Relaxed crystal structures

CaPt3B (P4mm), relaxed in r2SCAN:
{"group": "P4mm", "cell": {"a": 3.985, "c": 4.946}, "sites": [["Ca", "1a", 0, 0, 0], ["Pt", "1b", 0.5, 0.5, 0.1102], ["Pt", "2c", 0.5, 0, 0.5139], ["B", "1b", 0.5, 0.5, 0.699]]}

Nb5Pt3B (P63/mcm), relaxed in PBE:
{"group": "P6_3/mcm", "cell": {"a": 8.064, "c": 5.124}, "sites": [["Nb", "4d", "1/3", "2/3", 0], ["Nb", "6g", 0.2349, 0, 0.25], ["Pt", "6g", 0.5916, 0, 0.25], ["B", "2b", 0, 0, 0]]}

Pt6Cu2B (Fm-3m), relaxed in r2SCAN:
{"group": "Fm-3m", "cell": {"a": 7.969}, "sites": [["Cu", "8c", 0.25, 0.25, 0.25], ["Pt", "24e", 0.2583, 0, 0], ["B", "4a", 0, 0, 0]]}

Pt6Ag2B (Fm-3m), relaxed in r2SCAN:
{"group": "Fm-3m", "cell": {"a": 8.136}, "sites": [["Ag", "8c", 0.25, 0.25, 0.25], ["Pt", "24e", 0.2582, 0, 0], ["B", "4a", 0, 0, 0]]}

Rh2Pt6B (Fm-3m), relaxed in PBE:
{"group": "Fm-3m", "cell": {"a": 8.082}, "sites": [["Rh", "8c", 0.25, 0.25, 0.25], ["Pt", "24e", 0.2578, 0, 0], ["B", "4a", 0, 0, 0]]}

Pt7AgB (F-43m), relaxed in r2SCAN:
{"group": "F-43m", "cell": {"a": 8.105}, "sites": [["Ag", "4c", 0.25, 0.25, 0.25], ["Pt", "4d", 0.75, 0.75, 0.75], ["Pt", "24f", 0.2574, 0, 0], ["B", "4a", 0, 0, 0]]}

Rh4Pt4B (I4/mmm), relaxed in PBE:
{"group": "I4/mmm", "cell": {"a": 5.624, "c": 8.063}, "sites": [["Rh", "8h", 0.2581, 0.2581, 0], ["Pt", "4e", 0, 0, 0.2584], ["Pt", "4d", 0, 0.5, 0.25], ["B", "2a", 0, 0, 0]]}

Rh4Pt4B (I4/mmm), relaxed in r2SCAN:
{"group": "I4/mmm", "cell": {"a": 5.595, "c": 8.022}, "sites": [["Rh", "8h", 0.2584, 0.2584, 0], ["Pt", "4e", 0, 0, 0.259], ["Pt", "4d", 0, 0.5, 0.25], ["B", "2a", 0, 0, 0]]}

Ir2Pt6B (I4/mmm), relaxed in PBE:
{"group": "I4/mmm", "cell": {"a": 5.784, "c": 7.899}, "sites": [["Pt", "8h", 0.2579, 0.2579, 0], ["Ir", "4e", 0, 0, 0.2594], ["Pt", "4d", 0, 0.5, 0.25], ["B", "2a", 0, 0, 0]]}

RhPt7B (I4mm), relaxed in r2SCAN:
{"group": "I4mm", "cell": {"a": 5.725, "c": 7.938}, "sites": [["Pt", "8c", 0.2571, 0.2571, 0], ["Rh", "2a", 0, 0, 0.2586], ["Pt", "2a", 0, 0, 0.7425], ["Pt", "4b", 0, 0.5, 0.2507], ["B", "2a", 0, 0, 0.0034]]}

Rh2Pt7B (R3m), relaxed in PBE:
{"group": "R3m", "cell": {"a": 2.797, "c": 64.047}, "sites": [["Rh", "3a", 0, 0, 0.0218], ["Rh", "3a", 0, 0, 0.9778], ["Pt", "3a", 0, 0, 0.3916], ["Pt", "3a", 0, 0, 0.7611], ["Pt", "3a", 0, 0, 0.1304], ["Pt", "3a", 0, 0, 0.4996], ["Pt", "3a", 0, 0, 0.8689], ["Pt", "3a", 0, 0, 0.2382], ["Pt", "3a", 0, 0, 0.6078], ["B", "3a", 0, 0, 0.3332]]}

Ir2Pt7B (R3m), relaxed in r2SCAN:
{"group": "R3m", "cell": {"a": 2.786, "c": 63.656}, "sites": [["Ir", "3a", 0, 0, 0.0219], ["Ir", "3a", 0, 0, 0.9768], ["Pt", "3a", 0, 0, 0.3918], ["Pt", "3a", 0, 0, 0.761], ["Pt", "3a", 0, 0, 0.1302], ["Pt", "3a", 0, 0, 0.4992], ["Pt", "3a", 0, 0, 0.8682], ["Pt", "3a", 0, 0, 0.2374], ["Pt", "3a", 0, 0, 0.6067], ["B", "3a", 0, 0, 0.3327]]}
